Relaxed point defects in AlZnAsS (Pmn21)

Each is one defect in a periodic cell, named by the atoms that it adds and removes. Nearby atoms may have rearranged, and its site needn't be the most stable one. Unless it was free, the lattice is the bulk crystal's, which may come from another functional.

Zn in place of one As atom (Al12As11S12Zn13, charge -1), relaxed in r2SCAN:
48
Lattice="0 7.7955 -5.5261 0 7.7955 5.5261 11.8043 0 0" pbc="T T T"
As 1.762 8.602 -4.451
As 5.793 8.778 -4.168
As 9.735 8.866 -4.143
Al 1.924 6.695 -2.913
Zn 1.868 10.547 -2.873
Al 5.886 6.74 -2.837
Al 9.82 6.796 -2.843
Zn 5.894 10.697 -2.71
Zn 9.863 10.778 -2.675
As 3.902 6.761 -1.471
As 11.795 6.739 -1.445
As 7.866 6.774 -1.415
S 3.881 10.698 -1.433
S 3.947 2.877 -1.344
S 7.865 2.974 -1.259
S 11.756 3.008 -1.331
S 0.02 10.66 -1.344
S 7.856 10.755 -1.32
Al 11.42 0.945 -0.352
Al 3.874 0.907 -0.135
Al 0.034 8.759 -0.09
Al 3.959 8.801 -0.132
Al 7.91 8.802 -0.069
Al 7.772 1.02 -0.017
Zn 3.989 4.836 -0.007
Zn 3.867 12.622 0.015
Zn 0.002 4.902 0.118
Zn 11.663 12.638 0.085
Zn 7.832 12.695 0.07
Zn 8.012 4.943 0.161
S 2.052 4.726 1.331
As 2.026 8.766 1.279
As 5.929 8.806 1.309
As 9.88 8.832 1.346
S 5.968 4.829 1.414
S 5.865 12.597 1.424
S 1.982 12.509 1.463
S 9.724 12.614 1.501
S 9.972 5.023 1.652
Al 2.05 6.699 2.577
Al 5.996 6.773 2.665
Zn 1.945 10.609 2.838
Zn 5.926 10.679 2.837
Zn 9.802 10.714 2.843
Al 10.069 7.087 3.054
As 4.026 6.703 4.028
As 7.912 6.822 4.136
Zn 0.388 6.601 4.233

Zn in place of one As atom (Al12As11S12Zn13, charge -3), relaxed in r2SCAN:
48
Lattice="0 7.7955 -5.5261 0 7.7955 5.5261 11.8043 0 0" pbc="T T T"
As 5.905 8.8 -4.196
As 1.957 8.85 -4.157
As 9.859 8.851 -4.159
Al 1.964 6.793 -2.856
Al 9.843 6.795 -2.857
Al 5.904 6.789 -2.827
Zn 1.954 10.739 -2.675
Zn 5.901 10.714 -2.715
Zn 9.859 10.737 -2.676
As 0.001 6.778 -1.428
As 3.938 6.793 -1.427
As 7.869 6.791 -1.427
S 3.964 2.909 -1.323
S 7.85 2.91 -1.322
S 0.002 2.99 -1.297
S 0.007 10.744 -1.302
S 3.965 10.794 -1.317
S 7.841 10.792 -1.32
Al 0.007 0.9 -0.171
Al 3.907 0.961 -0.063
Al 7.906 0.967 -0.058
Al 0.004 8.816 -0.093
Al 3.921 8.835 -0.086
Al 7.883 8.835 -0.09
Zn 3.925 4.865 0.04
Zn 7.881 4.866 0.043
Zn 0.003 4.893 0.083
Zn 3.904 12.738 0.079
Zn 7.897 12.743 0.072
Zn 11.791 12.827 0.072
As 1.982 8.792 1.312
As 5.903 8.797 1.306
As 9.823 8.799 1.303
S 2.013 4.818 1.387
S 5.902 4.849 1.423
S 9.794 4.82 1.387
S 2.035 12.591 1.535
S 5.902 12.64 1.452
S 9.763 12.59 1.538
Al 1.798 6.761 2.749
Al 5.902 6.793 2.729
Al 10 6.768 2.738
Zn 5.908 10.668 2.81
Zn 1.944 10.646 2.853
Zn 9.863 10.643 2.856
As 3.913 6.779 4.053
As 7.89 6.794 4.053
Zn 11.796 6.755 4.141

Zn in place of one As atom (Al12As11S12Zn13, charge -2, atomic moments summing to 0.4 μB), relaxed in r2SCAN:
48
Lattice="0 7.7955 -5.5261 0 7.7955 5.5261 11.8043 0 0" pbc="T T T"
As 1.923 8.815 -4.189
As 5.879 8.784 -4.215
As 9.799 8.878 -4.115
Al 1.965 6.781 -2.85
Al 5.901 6.782 -2.833
Al 9.84 6.798 -2.846
Zn 1.965 10.689 -2.69
Zn 5.884 10.688 -2.72
Zn 9.84 10.762 -2.643
As 0.001 6.783 -1.428
As 3.938 6.79 -1.423
As 7.865 6.789 -1.423
S 3.966 2.908 -1.32
S 7.861 2.94 -1.308
S 11.78 2.986 -1.306
S 0.02 10.761 -1.316
S 3.947 10.76 -1.312
S 7.823 10.788 -1.315
Al 3.883 0.95 -0.08
Al 7.886 0.983 -0.063
Al 11.704 0.97 -0.108
Al 0.012 8.833 -0.112
Al 3.926 8.812 -0.061
Al 7.864 8.828 -0.088
Zn 3.957 4.865 0.035
Zn 7.888 4.887 0.071
Zn 11.794 4.884 0.059
Zn 3.912 12.722 0.064
Zn 7.91 12.744 0.062
Zn 0.108 12.77 0.116
As 1.961 8.779 1.327
As 5.906 8.797 1.337
As 9.834 8.857 1.279
S 2.003 4.764 1.355
S 5.91 4.839 1.438
S 9.829 4.853 1.423
S 5.913 12.644 1.432
S 9.811 12.622 1.497
S 2.061 12.564 1.557
Al 1.739 6.681 2.636
Al 5.911 6.782 2.739
Al 10.081 6.856 2.659
Zn 5.919 10.694 2.815
Zn 9.84 10.694 2.843
Zn 1.952 10.627 2.882
As 3.855 6.762 4.032
As 7.963 6.805 4.043
Zn 0.02 6.768 4.237

Zn in place of one Al atom (Al11As12S12Zn13, charge -1), relaxed in r2SCAN:
48
Lattice="0 7.7955 -5.5261 0 7.7955 5.5261 11.8043 0 0" pbc="T T T"
As 1.962 8.808 -4.185
As 5.902 8.808 -4.186
As 9.84 8.811 -4.185
Al 1.968 6.808 -2.84
Al 5.901 6.791 -2.82
Al 9.833 6.81 -2.84
Zn 1.978 10.671 -2.694
Zn 5.901 10.691 -2.684
Zn 9.824 10.676 -2.696
As 3.933 6.78 -1.411
As 7.869 6.781 -1.412
As 11.802 6.789 -1.419
S 3.934 2.949 -1.316
S 7.867 2.949 -1.318
S 0 2.998 -1.345
S 11.803 10.745 -1.315
S 3.943 10.756 -1.3
S 7.858 10.758 -1.3
Zn -0.001 0.996 -0.078
Al 3.928 8.806 -0.058
Al 7.876 8.807 -0.059
Al 11.803 8.807 -0.068
Al 3.914 1.008 -0.043
Al 7.889 1.009 -0.043
Zn 11.801 4.87 0.046
Zn 11.8 12.693 0.047
Zn 3.923 4.878 0.071
Zn 7.87 4.878 0.069
Zn 3.929 12.697 0.079
Zn 7.872 12.699 0.079
As 1.964 8.813 1.349
As 5.902 8.805 1.343
S 1.971 4.826 1.443
S 9.826 4.828 1.439
As 9.838 8.813 1.351
S 1.97 12.642 1.446
S 9.83 12.642 1.447
S 5.898 4.833 1.451
S 5.9 12.635 1.459
Al 1.943 6.769 2.697
Al 5.9 6.782 2.704
Al 9.86 6.77 2.698
Zn 1.931 10.713 2.848
Zn 5.9 10.691 2.847
Zn 9.873 10.713 2.849
As -0.001 6.774 4.096
As 3.928 6.787 4.103
As 7.872 6.787 4.101

Al in place of one S atom (Al13As12S11Zn12, charge +1), relaxed in r2SCAN:
48
Lattice="0 7.7955 -5.5261 0 7.7955 5.5261 11.8043 0 0" pbc="T T T"
As 1.984 8.7 -4.223
As 5.895 8.813 -4.201
As 9.863 8.92 -4.088
Al 1.98 6.668 -2.878
Al 5.873 6.795 -2.836
Al 9.822 6.855 -2.757
Zn 9.489 10.982 -2.752
Zn 5.806 10.699 -2.729
Zn 2.05 10.358 -2.502
As 0.043 6.62 -1.441
As 3.912 6.718 -1.41
As 7.83 6.852 -1.431
Al 11.495 10.745 -1.381
S 0.008 2.94 -1.33
S 3.935 2.948 -1.322
S 7.911 2.978 -1.336
S 7.682 10.848 -1.317
S 3.965 10.68 -1.25
Al 3.958 0.987 -0.107
Al 0.364 8.575 -0.114
Al 7.903 8.883 -0.116
Al 11.795 1.046 -0.049
Al 7.889 1.067 -0.044
Zn 7.786 4.933 -0.004
Al 4.05 8.728 -0.035
Zn 0.036 4.796 0.133
Zn 3.893 4.84 0.121
Zn 3.961 12.633 0.101
Zn 7.845 12.776 0.053
Zn 11.651 12.974 0.184
As 10.004 8.966 1.126
S 9.76 4.973 1.333
As 2.142 8.701 1.443
As 6.003 8.804 1.371
S 1.909 12.535 1.366
S 5.889 4.844 1.45
S 5.911 12.641 1.464
S 9.757 12.721 1.498
S 1.924 4.672 1.58
Al 9.869 6.91 2.576
Al 5.946 6.783 2.712
Al 2.037 6.659 2.75
Zn 1.965 10.659 2.843
Zn 5.922 10.701 2.846
Zn 9.871 10.722 2.797
As 11.803 6.864 4.043
As 3.993 6.715 4.139
As 7.954 6.87 4.075

Al in place of one S atom (Al13As12S11Zn12, charge +3), relaxed in r2SCAN:
48
Lattice="0 7.7955 -5.5261 0 7.7955 5.5261 11.8043 0 0" pbc="T T T"
As 1.934 8.763 -4.168
As 9.866 8.755 -4.173
As 5.9 8.868 -4.123
Al 2.041 6.706 -2.772
Al 9.753 6.704 -2.772
Al 5.899 6.804 -2.826
Zn 2.331 10.777 -2.848
Zn 9.526 10.768 -2.812
Zn 5.911 10.774 -2.658
Al 11.802 9.245 -2.514
As 3.966 6.822 -1.381
As 7.829 6.814 -1.378
As 11.798 6.762 -1.427
S 3.928 3.009 -1.284
S 7.873 3.005 -1.283
S 11.802 2.993 -1.306
S 3.971 10.8 -1.269
S 7.847 10.796 -1.27
Al 0 1.02 -0.173
Al 4.017 1.071 -0.091
Al 7.786 1.07 -0.088
Al 3.966 8.839 -0.043
Al 7.839 8.834 -0.042
Zn 3.994 4.931 0.09
Zn 7.82 4.923 0.097
Al 11.801 8.745 0.076
Zn 3.965 12.741 0.105
Zn 7.834 12.733 0.107
Zn 0.001 4.829 0.159
Zn 11.8 13.054 0.353
S 1.981 4.884 1.443
As 9.805 8.847 1.363
As 1.998 8.855 1.358
As 5.902 8.858 1.387
S 5.906 4.882 1.496
S 9.832 4.872 1.452
S 1.979 12.616 1.465
S 9.82 12.611 1.467
S 5.9 12.662 1.471
Al 2.006 6.825 2.714
Al 5.904 6.838 2.728
Al 9.799 6.817 2.717
Zn 1.981 10.706 2.886
Zn 5.9 10.749 2.862
Zn 9.818 10.702 2.886
As 0.001 6.77 4.064
As 3.933 6.825 4.146
As 7.874 6.821 4.153

Al in place of one S atom (Al13As12S11Zn12, charge +5), loosely relaxed in r2SCAN:
48
Lattice="0 7.7955 -5.5261 0 7.7955 5.5261 11.8043 0 0" pbc="T T T"
As 1.962 8.802 -4.187
As 9.839 8.792 -4.193
As 5.902 8.913 -4.086
Zn 2.497 10.825 -2.931
Zn 9.317 10.818 -2.931
Al 2.134 6.687 -2.767
Al 9.669 6.679 -2.77
Al 5.901 6.815 -2.85
Al 11.798 8.69 -2.844
Zn 5.912 10.825 -2.622
As 4.006 6.84 -1.362
As 7.797 6.838 -1.364
As 11.802 6.75 -1.422
S 0.003 3.036 -1.326
S 3.936 3.039 -1.288
S 7.87 3.039 -1.285
S 3.987 10.823 -1.248
S 7.832 10.818 -1.246
Al 0.002 1.047 -0.245
Al 4.117 1.095 -0.151
Al 7.685 1.092 -0.155
Al 7.817 8.849 -0.045
Al 3.988 8.853 -0.047
Zn 4.021 4.943 0.086
Zn 7.778 4.944 0.087
Zn 3.978 12.745 0.132
Zn 7.829 12.744 0.128
Zn 0.004 4.679 0.286
Al 11.802 8.443 0.372
Zn 0.003 13.111 0.385
S 2.001 4.921 1.432
S 9.805 4.914 1.429
As 2.046 8.879 1.398
As 5.901 8.887 1.399
As 9.755 8.876 1.402
S 5.902 4.902 1.507
S 1.985 12.632 1.464
S 9.823 12.625 1.461
S 5.904 12.672 1.472
Al 9.767 6.83 2.749
Al 5.898 6.861 2.71
Al 2.039 6.837 2.75
Zn 2 10.749 2.897
Zn 9.807 10.745 2.902
Zn 5.904 10.782 2.858
As 0.001 6.769 4.055
As 3.955 6.821 4.18
As 7.845 6.82 4.174

Al in place of one S atom (Al13As12S11Zn12, charge -1), loosely relaxed in r2SCAN:
48
Lattice="0 7.7955 -5.5261 0 7.7955 5.5261 11.8043 0 0" pbc="T T T"
As 2.003 8.791 -4.279
As 5.898 8.824 -4.261
As 9.808 8.849 -4.263
Al 5.894 6.84 -2.888
Al 1.968 6.869 -2.809
Al 9.838 6.926 -2.785
Zn 9.768 10.82 -2.788
Zn 1.954 10.629 -2.669
Zn 5.888 10.687 -2.72
Al 11.751 11.451 -1.664
As 7.824 6.893 -1.458
As 3.964 6.849 -1.446
As 0.013 7.065 -1.39
S 7.794 10.785 -1.351
S 0.004 2.915 -1.308
S 3.985 2.961 -1.319
S 7.824 2.967 -1.325
S 3.992 10.734 -1.331
Al -0.001 0.872 -0.101
Al 3.949 0.974 -0.148
Al 7.862 0.989 -0.137
Al 7.884 8.876 -0.066
Zn 3.965 4.938 -0.002
Zn 0.021 5.013 -0.029
Zn 7.787 4.966 -0.045
Al 3.971 8.831 -0.048
Al 0.088 9.295 -0.031
Zn 7.896 12.696 0.05
Zn 3.924 12.66 0.052
Zn 11.763 12.101 0.644
S 9.752 4.92 1.204
S 2.018 4.837 1.289
As 9.878 8.863 1.337
S 5.893 4.837 1.4
As 2.004 8.817 1.387
As 5.933 8.814 1.357
S 5.904 12.662 1.429
S 2.053 12.65 1.597
S 9.732 12.703 1.632
Al 1.96 6.699 2.624
Al 9.869 6.741 2.593
Al 5.916 6.759 2.663
Zn 5.902 10.723 2.806
Zn 2.015 10.67 2.912
Zn 9.795 10.684 2.899
As 3.935 6.735 4.048
As 7.901 6.764 4.039
As 0.006 6.436 4.074

Al in place of one S atom (Al13As12S11Zn12, charge -3), relaxed in r2SCAN:
48
Lattice="0 7.7955 -5.5261 0 7.7955 5.5261 11.8043 0 0" pbc="T T T"
As 1.993 8.814 -4.254
As 5.901 8.818 -4.249
As 9.805 8.825 -4.247
Al 5.901 6.837 -2.855
Al 1.965 6.856 -2.808
Al 9.842 6.862 -2.806
Zn 1.94 10.701 -2.668
Zn 5.907 10.662 -2.674
Zn 9.885 10.724 -2.676
As 0.003 6.757 -1.402
As 3.962 6.868 -1.432
As 7.842 6.874 -1.434
Al 0.008 10.893 -1.382
S 3.941 2.945 -1.324
S -0.001 2.962 -1.328
S 7.86 2.953 -1.328
S 4.013 10.729 -1.303
S 7.801 10.756 -1.307
Al 3.922 0.959 -0.121
Al 7.88 0.967 -0.124
Al 11.798 0.989 -0.128
Al 0.006 8.855 -0.085
Zn 3.946 4.94 -0.001
Zn 7.857 4.944 -0.001
Al 3.921 8.834 -0.014
Al 7.889 8.851 -0.024
Zn 0.003 4.876 0.057
Zn 3.921 12.636 0.099
Zn 7.878 12.651 0.107
Zn 0.004 12.547 0.234
S 2.041 4.866 1.331
S 9.763 4.88 1.329
S 5.902 4.812 1.402
As 1.975 8.737 1.411
As 9.831 8.749 1.406
As 5.908 8.794 1.376
S 5.9 12.64 1.492
S 2.066 12.684 1.566
S 9.743 12.693 1.562
Al 1.948 6.705 2.721
Al 5.901 6.733 2.679
Al 9.85 6.717 2.72
Zn 1.948 10.68 2.811
Zn 9.855 10.691 2.81
Zn 5.899 10.688 2.855
As 3.953 6.705 4.096
As 7.847 6.712 4.097
As 11.8 6.72 4.164

Al in place of one S atom (Al13As12S11Zn12, charge +4, atomic moments summing to 0.4 μB), loosely relaxed in r2SCAN:
48
Lattice="0 7.7955 -5.5261 0 7.7955 5.5261 11.8043 0 0" pbc="T T T"
As 1.942 8.777 -4.172
As 9.866 8.773 -4.171
As 5.903 8.89 -4.102
Zn 2.421 10.793 -2.899
Zn 9.386 10.792 -2.9
Al 2.09 6.697 -2.773
Al 9.711 6.694 -2.773
Al 5.9 6.808 -2.838
Al 0.001 8.971 -2.613
Zn 5.904 10.8 -2.639
As 11.801 6.725 -1.438
As 3.986 6.828 -1.372
As 7.814 6.826 -1.372
S 0.002 3.012 -1.314
S 3.932 3.02 -1.286
S 7.876 3.019 -1.283
S 3.976 10.809 -1.257
S 7.832 10.809 -1.258
Al 0.002 1.036 -0.196
Al 4.062 1.081 -0.113
Al 7.746 1.08 -0.112
Al 3.978 8.843 -0.045
Al 7.827 8.842 -0.045
Zn 4.005 4.934 0.089
Zn 7.8 4.933 0.09
Zn 3.972 12.744 0.114
Zn 7.832 12.744 0.113
Zn 0.006 4.763 0.215
Al 0 8.585 0.199
Zn 11.803 13.096 0.378
S 1.991 4.901 1.44
S 9.819 4.898 1.437
As 2.022 8.869 1.377
As 5.902 8.873 1.391
As 9.782 8.866 1.378
S 5.903 4.893 1.502
S 1.983 12.625 1.461
S 9.819 12.622 1.462
S 5.902 12.666 1.469
Al 2.019 6.831 2.731
Al 9.787 6.827 2.73
Al 5.903 6.851 2.718
Zn 1.99 10.731 2.891
Zn 9.816 10.728 2.892
Zn 5.904 10.763 2.86
As 0.001 6.774 4.063
As 3.942 6.826 4.16
As 7.863 6.826 4.16

Al in place of one S atom (Al13As12S11Zn12, charge -2, atomic moments summing to 0.4 μB), loosely relaxed in r2SCAN:
48
Lattice="0 7.7955 -5.5261 0 7.7955 5.5261 11.8043 0 0" pbc="T T T"
As 1.996 8.835 -4.291
As 5.904 8.841 -4.27
As 9.808 8.838 -4.288
Al 5.9 6.855 -2.881
Al 1.96 6.896 -2.824
Al 9.844 6.902 -2.817
Zn 2.004 10.727 -2.731
Zn 5.907 10.695 -2.712
Zn 9.819 10.746 -2.749
As 3.958 6.886 -1.453
As 7.841 6.89 -1.453
Al 0.004 10.964 -1.547
As 0.002 6.926 -1.388
S 0.004 2.975 -1.343
S 3.962 2.983 -1.332
S 7.843 2.982 -1.335
S 4.016 10.764 -1.334
S 7.798 10.781 -1.335
Al -0.001 0.963 -0.153
Al 3.936 0.987 -0.151
Al 7.87 0.986 -0.152
Al 7.881 8.875 -0.057
Zn 0.015 4.95 0.002
Zn 3.957 4.966 -0.005
Zn 7.851 4.964 -0.012
Al 3.926 8.864 -0.05
Al 0.013 8.996 0.023
Zn 3.921 12.678 0.067
Zn 7.875 12.68 0.066
Zn 11.784 12.415 0.346
S 2.032 4.891 1.304
S 9.781 4.906 1.288
As 5.908 8.824 1.347
S 5.904 4.836 1.383
As 1.988 8.785 1.412
As 9.823 8.793 1.401
S 5.895 12.667 1.456
S 2.051 12.698 1.553
S 9.739 12.702 1.566
Al 5.905 6.761 2.649
Al 1.943 6.721 2.701
Al 9.864 6.728 2.695
Zn 1.989 10.716 2.842
Zn 5.899 10.726 2.818
Zn 9.819 10.714 2.843
As 3.954 6.74 4.062
As 7.855 6.74 4.061
As 11.802 6.627 4.157

Al in place of one Zn atom (Al13As12S12Zn11, charge +1), loosely relaxed in r2SCAN:
48
Lattice="0 7.7955 -5.5261 0 7.7955 5.5261 11.8043 0 0" pbc="T T T"
As 1.968 8.8 -4.178
As 5.899 8.803 -4.19
As 9.83 8.801 -4.178
Al 1.985 6.767 -2.834
Al 5.901 6.781 -2.838
Al 9.812 6.769 -2.834
Zn 1.958 10.665 -2.668
Zn 5.899 10.691 -2.695
Zn 9.839 10.668 -2.671
As 3.936 6.789 -1.417
As 7.864 6.789 -1.416
As 11.8 6.767 -1.404
S 3.937 2.95 -1.31
S 7.863 2.951 -1.31
S 11.802 3.003 -1.278
S 3.925 10.758 -1.33
S 7.873 10.759 -1.329
S 11.801 10.754 -1.312
Al 3.935 0.993 -0.073
Al 7.864 0.994 -0.073
Al 3.934 8.819 -0.071
Al 7.866 8.819 -0.071
Al 11.802 0.996 -0.036
Zn 3.969 4.885 0.041
Zn 7.834 4.887 0.045
Al 11.802 8.825 -0.043
Al 11.803 4.865 0.087
Zn 3.944 12.681 0.067
Zn 7.852 12.681 0.07
Zn 11.798 12.691 0.075
As 1.965 8.825 1.348
As 5.9 8.814 1.334
As 9.834 8.825 1.347
S 1.906 4.835 1.414
S 5.899 4.828 1.444
S 9.893 4.836 1.414
S 1.965 12.63 1.441
S 5.898 12.626 1.449
S 9.831 12.629 1.443
Al 1.957 6.811 2.701
Al 5.9 6.785 2.68
Al 9.84 6.812 2.702
Zn 2.009 10.719 2.832
Zn 5.9 10.695 2.831
Zn 9.793 10.718 2.832
As 3.931 6.768 4.09
As 7.867 6.768 4.092
As 11.8 6.793 4.107

S in place of one As atom (Al24As23S25Zn24, charge +1), relaxed in r2SCAN:
96
Lattice="0 7.7955 -11.0523 0 -7.7955 -11.0523 -11.8043 7.7955 0" pbc="T T T"
As -1.97 1.011 -20.763
S -5.885 4.838 -20.662
Al -9.823 6.786 -19.402
Zn -5.903 2.908 -19.276
Zn -1.988 2.894 -19.269
As 0 -1.014 -18.009
As -7.841 6.784 -18.003
S -7.862 2.967 -17.892
S -3.944 2.96 -17.893
Al -3.942 1.01 -16.65
Al 0 1.011 -16.648
Al -7.863 8.808 -16.648
Zn 0.001 -2.905 -16.506
Zn -7.857 4.898 -16.498
Zn -3.951 4.88 -16.507
As -5.903 1.008 -15.233
As -1.968 1.014 -15.25
S -1.952 4.86 -15.158
As -9.837 8.811 -15.248
S -1.97 -2.958 -15.144
S -9.835 4.837 -15.143
S -5.894 4.833 -15.123
Al -5.901 -1.016 -13.877
Al -1.969 -1.011 -13.896
Al -9.837 6.784 -13.895
Al -5.903 6.781 -13.879
Al -1.968 6.785 -13.865
Zn -9.853 2.904 -13.764
Zn -1.959 2.902 -13.754
Zn -5.9 2.9 -13.732
Zn -9.848 10.7 -13.749
As -7.866 -1.015 -12.469
As -3.925 -1.011 -12.476
As -0.001 -1.006 -12.49
As -7.878 6.785 -12.477
As -3.939 6.783 -12.47
As 0 6.784 -12.466
S 0 -4.841 -12.374
S -7.889 2.958 -12.376
S -3.92 2.955 -12.365
S -0.003 2.969 -12.37
S -7.882 10.753 -12.365
Al -0.001 -6.78 -11.114
Al -7.87 1.015 -11.121
Al -3.926 1.005 -11.116
Al 0 1.016 -11.141
Al -7.88 8.802 -11.118
Al -3.935 8.812 -11.121
Zn -3.913 -2.899 -10.978
Zn -11.801 4.893 -11.009
Zn -7.89 4.894 -10.983
Zn -3.942 4.888 -10.977
Zn -0.002 4.893 -10.966
Zn -7.862 12.684 -10.97
As -9.835 1.012 -9.71
As -5.895 1.014 -9.719
As -1.942 1.013 -9.695
As -9.862 8.807 -9.695
As -5.912 8.81 -9.72
S -1.926 -2.938 -9.574
S -5.92 4.837 -9.614
S -1.973 4.841 -9.599
S -9.875 4.857 -9.572
S -9.834 12.637 -9.598
Al -5.877 -1.011 -8.37
Al -1.96 -0.997 -8.357
Al -9.844 6.798 -8.356
Al -5.93 6.783 -8.375
Al -1.982 6.786 -8.35
Zn -9.817 2.895 -8.213
Zn -5.903 2.909 -8.224
Zn -1.987 2.922 -8.212
Zn -9.818 10.716 -8.212
S -0.001 -0.983 -6.963
As -3.966 6.784 -6.955
S -0.001 -4.812 -6.858
As -3.899 -1.008 -6.937
S 0 2.933 -6.856
As -7.904 6.787 -6.937
S -7.861 2.963 -6.839
S -3.943 2.967 -6.841
Al -3.947 1.027 -5.597
Al -0.001 1.024 -5.59
Al -7.858 8.822 -5.596
Zn -3.947 4.899 -5.451
Zn -11.801 4.834 -5.428
Zn -7.854 4.883 -5.45
As -5.901 1.01 -4.18
As -1.964 0.987 -4.209
As -9.841 8.783 -4.208
S -5.909 4.834 -4.071
S -9.851 4.858 -4.1
Al -9.837 6.785 -2.812
Zn -5.898 2.901 -2.679
Zn -1.95 2.907 -2.713
S -3.911 2.961 -1.322

As in place of one S atom (Al24As25S23Zn24, charge -1), relaxed in r2SCAN:
96
Lattice="0 7.7955 -11.0523 0 -7.7955 -11.0523 -11.8043 7.7955 0" pbc="T T T"
As -1.986 1.015 -20.772
S -5.91 4.833 -20.644
Al -9.843 6.793 -19.407
Zn -5.919 2.897 -19.255
Zn -1.948 2.92 -19.254
As 0 -1.033 -17.994
As -7.871 6.787 -17.995
S -7.892 2.957 -17.889
S -3.977 2.958 -17.896
Al -3.929 1.025 -16.643
Al 0.001 1.001 -16.63
Al -7.877 8.818 -16.641
Zn -0.001 -2.906 -16.506
Zn -7.876 4.892 -16.5
Zn -3.927 4.877 -16.501
As -5.906 1.007 -15.242
As -1.979 0.983 -15.215
As -9.826 8.78 -15.211
S -1.966 -2.964 -15.119
S -9.84 4.829 -15.118
S -5.908 4.832 -15.132
S -1.987 4.862 -15.099
Al -5.9 -1.016 -13.891
Al -1.98 -1.019 -13.865
Al -9.825 6.775 -13.865
Al -5.904 6.781 -13.892
Al -1.975 6.786 -13.863
Zn -1.966 2.903 -13.759
Zn -9.84 10.699 -13.751
Zn -9.839 2.9 -13.728
Zn -5.901 2.898 -13.74
As -7.853 -1.013 -12.473
As -3.95 -1.013 -12.468
As 0 -1.014 -12.471
As -7.854 6.78 -12.468
As -3.951 6.784 -12.474
As 0 6.789 -12.465
S -0.003 -4.833 -12.355
S -7.861 2.956 -12.359
S -3.935 2.957 -12.363
S -0.002 2.959 -12.366
S -7.867 10.752 -12.363
Al 0 -6.782 -11.099
Al -7.865 1.001 -11.117
Al -3.933 1.01 -11.115
Al 0.001 1.011 -11.12
Al -7.872 8.804 -11.116
Al -3.94 8.797 -11.117
Zn -3.95 -2.902 -10.978
Zn -0.002 -2.898 -10.958
Zn -7.855 4.894 -10.972
Zn -3.935 4.893 -10.977
Zn 0.001 4.892 -10.976
Zn -7.868 12.686 -10.974
As -9.818 1.013 -9.719
As -5.897 1.01 -9.705
As -1.965 1.007 -9.711
As -9.839 8.803 -9.709
As -5.909 8.804 -9.707
S -1.998 -2.939 -9.633
S -5.892 4.833 -9.59
S -1.97 4.841 -9.606
S -9.811 4.854 -9.63
S -9.834 12.633 -9.603
Al -1.958 -1.023 -8.354
Al -9.846 6.771 -8.354
Al -1.961 6.796 -8.356
Al -5.901 -1.012 -8.346
Al -5.903 6.783 -8.346
Zn -9.853 2.914 -8.196
Zn -5.885 2.898 -8.198
Zn -1.952 2.905 -8.222
Zn -9.853 10.699 -8.214
As -0.001 -4.799 -6.853
As -3.929 -1.017 -6.944
As 0 -0.991 -6.937
As -7.875 6.777 -6.943
As -3.933 6.79 -6.945
S -7.826 2.957 -6.839
S -3.909 2.958 -6.837
S -0.002 2.961 -6.832
Al -3.927 1.008 -5.592
Al 0 1.014 -5.601
Al -7.877 8.804 -5.591
Zn -3.928 4.895 -5.453
Zn -0.003 -2.912 -5.441
Zn -7.881 4.877 -5.444
As -5.898 1.007 -4.191
As -1.964 1.008 -4.18
As -9.84 8.806 -4.178
S -5.896 4.833 -4.082
S -9.82 4.861 -4.044
Al -9.83 6.787 -2.811
Zn -5.903 2.899 -2.691
Zn -1.969 2.899 -2.681
S -3.944 2.954 -1.309
